Relaxed structures from a DFT study of H2 adsorbed on Mo(110) precovered with 1.7 (CH3)3CN per nm²

They can include metastable forms and reference structures, such as a clean host or a free molecule. Learned potentials proposed many of the starting structures, and made any amorphous part.

A slab (C12H29Mo100N3), relaxed in rev-vdW-DF2 with the first 50 atoms held:
144
Lattice="13.6343 0 0 -4.5448 12.8545 0 0 0 27.5" pbc="T T F"
Mo 0 0 6
Mo 2.727 0 6
Mo 5.454 0 6
Mo 8.181 0 6
Mo 10.907 0 6
Mo -0.909 2.571 6
Mo 1.818 2.571 6
Mo 4.545 2.571 6
Mo 7.272 2.571 6
Mo 9.998 2.571 6
Mo -1.818 5.142 6
Mo 0.909 5.142 6
Mo 3.636 5.142 6
Mo 6.363 5.142 6
Mo 9.089 5.142 6
Mo -2.727 7.713 6
Mo 0 7.713 6
Mo 2.727 7.713 6
Mo 5.454 7.713 6
Mo 8.181 7.713 6
Mo -3.636 10.284 6
Mo -0.909 10.284 6
Mo 1.818 10.284 6
Mo 4.545 10.284 6
Mo 7.272 10.284 6
Mo 0.909 1.286 8.226
Mo 3.636 1.286 8.226
Mo 6.363 1.286 8.226
Mo 9.089 1.286 8.226
Mo 11.816 1.286 8.226
Mo 0 3.856 8.226
Mo 2.727 3.856 8.226
Mo 5.454 3.856 8.226
Mo 8.181 3.856 8.226
Mo 10.907 3.856 8.226
Mo -0.909 6.427 8.226
Mo 1.818 6.427 8.226
Mo 4.545 6.427 8.226
Mo 7.272 6.427 8.226
Mo 9.999 6.427 8.226
Mo -1.818 8.998 8.226
Mo 0.909 8.998 8.226
Mo 3.636 8.998 8.226
Mo 6.363 8.998 8.226
Mo 9.089 8.998 8.226
Mo -2.727 11.569 8.226
Mo 0 11.569 8.226
Mo 2.727 11.569 8.226
Mo 5.454 11.569 8.226
Mo 8.181 11.569 8.226
Mo 1.83 2.56 10.409
Mo 7.271 2.59 10.427
Mo 9.992 2.572 10.444
Mo -0.001 7.716 10.449
Mo 5.471 7.718 10.427
Mo -0.926 10.276 10.427
Mo 7.275 10.267 10.431
Mo 8.178 0.006 10.465
Mo 13.626 -0.001 10.478
Mo -0.901 2.57 10.468
Mo 4.546 2.571 10.485
Mo 0.913 5.136 10.471
Mo 3.632 5.148 10.475
Mo 6.359 5.149 10.471
Mo 9.092 5.143 10.455
Mo 11.814 5.144 10.455
Mo 2.737 7.71 10.469
Mo 8.185 7.709 10.461
Mo 10.907 7.708 10.456
Mo 1.81 10.284 10.465
Mo 4.551 10.28 10.452
Mo 9.991 10.284 10.473
Mo 6.368 12.845 10.468
Mo -1.817 12.853 10.481
Mo 0.916 12.851 10.476
Mo 3.547 1.345 12.62
Mo 9.097 1.28 12.581
Mo 11.772 1.317 12.643
Mo 5.524 3.78 12.619
Mo 8.177 3.832 12.584
Mo -0.009 3.863 12.57
Mo 10.894 3.862 12.593
Mo -0.913 6.438 12.598
Mo 4.545 6.413 12.644
Mo 7.259 6.425 12.59
Mo 10.011 6.42 12.596
Mo -1.792 9.007 12.591
Mo 0.915 8.992 12.582
Mo 3.645 8.996 12.577
Mo 6.375 8.99 12.571
Mo 9.09 9.011 12.595
Mo -2.631 11.522 12.61
Mo 2.777 11.538 12.648
Mo 5.455 11.562 12.579
Mo 0.91 1.296 12.657
Mo 6.352 1.272 12.657
Mo 2.714 3.839 12.656
Mo 1.779 6.447 12.655
Mo 0.018 11.581 12.658
Mo 8.2 11.573 12.652
N 13.126 0.358 13.928
N 3.161 5.482 13.927
N 1.43 12.488 13.943
H 4.805 3.878 15.337
C 13.151 0.303 15.422
H 4.299 1.126 15.441
C 3.249 5.404 15.418
C 1.394 12.543 15.435
H 6.805 1.694 15.548
H 2.288 3.448 15.525
H 5.431 5.549 15.5
H 7.795 11.13 15.532
H -3.356 11.758 15.453
H 8.004 0.374 15.614
H 1.666 0.626 15.561
H -0.093 2.441 15.628
H 3.82 7.499 15.637
H 0.937 10.419 15.646
H -0.763 12.272 15.571
H 6.56 12.418 15.589
H 11.811 2.013 15.65
H 1.158 4.824 15.661
H 2.062 7.21 15.719
H 2.68 10.794 15.665
C 4.628 4.863 15.815
C 4.547 0.144 15.887
C 6.997 0.68 15.94
C 2.158 4.461 15.945
C 7.572 12.138 15.92
C -3.628 12.74 15.884
C 12.813 1.693 15.981
C 3.047 6.806 16.008
C 1.689 11.145 15.997
H 4.698 4.722 16.905
H 4.502 0.245 16.983
H 6.982 0.727 17.041
H 2.208 4.389 17.043
H 7.581 12.093 17.021
H -3.586 12.654 16.982
H 12.829 1.677 17.082
H 3.102 6.77 17.107
H 1.675 11.164 17.098
H 0.245 6.2 18.628
H 0.283 5.624 19.106
